Relaxed structures: P-6m2 NbN(10-10) on F-43m ZnTe(110)

6 cells of NbN(10-10) on 2 of ZnTe(110), with [1-210] along [001]; the film is strained by +3.2% and −0.1% in the plane and −0.8% along its normal. The learned potential PET-MAD placed the film on the substrate, for up to three pairs of terminations. DFT then relaxed up to 6 Å on each side of the interface, with the rest of the substrate held and the rest of the film rigid, and the same atoms of each slab alone.

The interface (30 N, 30 Nb, 18 Te and 18 Zn atoms), relaxed in r2SCAN+rVV10:
96
Lattice="0 6.0853 0 -8.606 0 0 0 0 44.8" pbc="T T F"
Te -6.458 4.4 7.257
Te -2.155 4.4 7.257
Zn -4.308 5.62 7.985
Zn -0.005 5.62 7.985
Zn -6.456 3.059 9.518
Zn -2.153 3.059 9.518
Te -4.306 1.528 9.623
Te -0.003 1.528 9.623
Te -6.454 4.547 11.726
Te -2.151 4.547 11.726
Zn -4.302 6.075 11.77
Zn 0.001 6.075 11.77
Te -4.303 1.521 13.893
Te 0 1.521 13.893
Zn -6.455 3.043 13.893
Zn -2.151 3.043 13.893
Zn -4.303 0 16.044
Zn 0 0 16.044
Te -6.455 4.564 16.044
Te -2.151 4.564 16.044
Te -4.303 1.521 18.195
Te 0 1.521 18.195
Zn -6.455 3.043 18.195
Zn -2.151 3.043 18.195
Te -2.133 4.548 20.345
Te -6.438 4.606 20.277
Zn -4.256 0.006 20.373
Zn -0.011 0.008 20.375
Zn -6.424 2.918 22.255
Te -8.596 1.522 22.544
Te -4.25 1.522 22.539
Zn -2.121 3.048 22.519
Te -6.403 4.484 24.292
Te -2.105 4.784 24.482
Zn -8.343 0.006 24.709
Zn -4.463 0.009 24.707
N -7.89 0.113 26.7
N -4.901 0.113 26.7
N -7.849 3.078 26.846
N -4.939 3.078 26.844
N -2.092 3.058 26.946
N -2.092 0.12 26.953
Nb -6.395 4.592 27.329
Nb -6.394 1.621 27.419
Nb -3.524 4.611 27.411
Nb -0.659 4.611 27.412
Nb -3.513 1.598 27.46
Nb -0.669 1.598 27.462
N -7.831 4.641 29.115
N -4.956 4.641 29.115
N -7.818 1.576 29.157
N -4.969 1.576 29.157
N -2.091 1.588 29.221
N -2.091 4.625 29.172
Nb -6.394 0.059 29.957
Nb -3.527 0.061 29.988
Nb -0.654 0.061 29.989
Nb -6.394 3.109 29.965
Nb -3.528 3.112 29.988
Nb -0.653 3.112 29.988
N -7.827 0.063 31.672
N -4.959 0.063 31.672
N -2.09 0.063 31.672
N -7.827 3.106 31.672
N -4.959 3.106 31.672
N -2.09 3.106 31.672
Nb -6.393 1.584 32.509
Nb -3.525 1.584 32.509
Nb -0.656 1.584 32.509
Nb -6.393 4.627 32.509
Nb -3.525 4.627 32.509
Nb -0.656 4.627 32.509
N -7.83 1.584 34.204
N -4.962 1.584 34.204
N -2.093 1.584 34.204
N -7.83 4.626 34.204
N -4.962 4.626 34.204
N -2.093 4.626 34.204
Nb -6.394 0.062 35.05
Nb -3.525 0.062 35.05
Nb -0.657 0.062 35.05
Nb -6.394 3.105 35.05
Nb -3.525 3.105 35.05
Nb -0.657 3.105 35.05
N -7.829 0.061 36.745
N -4.961 0.061 36.745
N -2.092 0.061 36.745
N -7.829 3.103 36.745
N -4.961 3.103 36.745
N -2.092 3.103 36.745
Nb -6.394 1.583 37.524
Nb -3.525 1.583 37.524
Nb -0.656 1.583 37.524
Nb -6.394 4.625 37.524
Nb -3.525 4.625 37.524
Nb -0.656 4.625 37.524

The strained slab of P-6m2 NbN(10-10) alone (30 N and 30 Nb atoms), relaxed in r2SCAN+rVV10:
60
Lattice="0 6.0853 0 -8.606 0 0 0 0 24" pbc="T T F"
N -7.791 0.019 6.689
N -4.922 0.019 6.689
N -2.053 0.019 6.689
N -7.791 3.061 6.689
N -4.922 3.061 6.689
N -2.053 3.061 6.689
Nb -6.356 1.54 7.257
Nb -3.488 1.54 7.257
Nb -0.619 1.54 7.257
Nb -6.356 4.583 7.257
Nb -3.488 4.583 7.257
Nb -0.619 4.583 7.257
N -7.79 1.54 9.015
N -4.922 1.54 9.015
N -2.053 1.54 9.015
N -7.79 4.583 9.015
N -4.922 4.583 9.015
N -2.053 4.583 9.015
Nb -6.356 0.019 9.831
Nb -3.487 0.019 9.831
Nb -0.619 0.019 9.831
Nb -6.356 3.061 9.831
Nb -3.487 3.061 9.831
Nb -0.619 3.061 9.831
N -7.79 0.019 11.526
N -4.922 0.019 11.526
N -2.053 0.019 11.526
N -7.79 3.061 11.526
N -4.922 3.061 11.526
N -2.053 3.061 11.526
Nb -6.356 1.54 12.363
Nb -3.488 1.54 12.363
Nb -0.619 1.54 12.363
Nb -6.356 4.582 12.363
Nb -3.488 4.582 12.363
Nb -0.619 4.582 12.363
N -7.793 1.539 14.059
N -4.925 1.539 14.059
N -2.056 1.539 14.059
N -7.793 4.582 14.059
N -4.925 4.582 14.059
N -2.056 4.582 14.059
Nb -6.357 0.018 14.905
Nb -3.489 0.018 14.905
Nb -0.62 0.018 14.905
Nb -6.357 3.061 14.905
Nb -3.489 3.061 14.905
Nb -0.62 3.061 14.905
N -7.793 0.016 16.6
N -4.924 0.016 16.6
N -2.055 0.016 16.6
N -7.793 3.059 16.6
N -4.924 3.059 16.6
N -2.055 3.059 16.6
Nb -6.357 1.538 17.379
Nb -3.488 1.538 17.379
Nb -0.62 1.538 17.379
Nb -6.357 4.581 17.379
Nb -3.488 4.581 17.379
Nb -0.62 4.581 17.379
